Relaxed point defects in Ni6Pt5 (P1)

Each is one defect in a periodic cell, named by the atoms that it adds and removes. Nearby atoms may have rearranged, and its site needn't be the most stable one. Unless it was free, the lattice is the bulk crystal's, which may come from another functional.

One Ni vacancy (Ni29Pt25, net moment 33.9 μB), relaxed in r2SCAN:
54
Lattice="7.539 -2.0641 5.3671 6.8727 -3.8603 -5.3743 0.7042 7.9244 -5.3992" pbc="T T T"
Ni 7.568 2.235 -8.832
Pt 6.089 3.863 -7.369
Ni 7.586 0.432 -6.894
Pt 8.308 2.83 -6.44
Pt 9.879 -0.424 -5.899
Pt 4.548 5.48 -5.907
Ni 6.042 2.029 -5.405
Ni 10.57 2.019 -5.409
Ni 7.584 -1.389 -4.865
Ni 2.243 4.502 -4.891
Ni 6.774 4.489 -4.888
Pt 8.187 1.038 -4.424
Pt 3.746 1.077 -4.418
Pt 12.776 1.058 -4.445
Pt 2.896 6.963 -4.445
Pt 5.352 -2.176 -3.868
Pt 9.876 -2.236 -3.885
Pt 9.052 3.647 -3.908
Pt 4.526 3.654 -3.887
Ni 10.572 0.178 -3.453
Ni 5.235 6.074 -3.464
Ni 7.599 -3.173 -2.978
Ni 12.141 -3.194 -2.971
Ni 2.254 2.707 -2.978
Ni 6.786 2.689 -2.991
Ni 11.321 2.697 -2.997
Ni 3.786 -0.702 -2.494
Ni 8.283 -0.727 -2.515
Ni 12.832 -0.736 -2.5
Ni 2.942 5.163 -2.507
Ni 7.479 5.163 -2.514
Pt 9.915 -4.091 -1.968
Pt 4.578 1.794 -1.985
Pt 9.08 1.787 -1.998
Ni 6.081 -1.587 -1.528
Ni 10.622 -1.619 -1.509
Ni 5.258 4.287 -1.523
Ni 9.793 4.263 -1.538
Pt 2.267 0.804 -1.058
Pt 6.789 0.785 -1.095
Pt 11.322 0.788 -1.072
Pt 12.141 -5.097 -1.044
Pt 8.364 -2.462 -0.525
Pt 12.906 -2.471 -0.509
Pt 7.546 3.427 -0.541
Ni 4.54 0.009 -0.037
Ni 9.062 -0.02 -0.038
Ni 10.616 -3.434 0.503
Ni 5.25 2.47 0.491
Pt 6.727 -0.967 0.936
Pt 7.526 1.619 1.478
Ni 9.069 -1.863 1.922
Pt 7.578 -0.245 3.399
Ni 7.536 -2.046 5.353
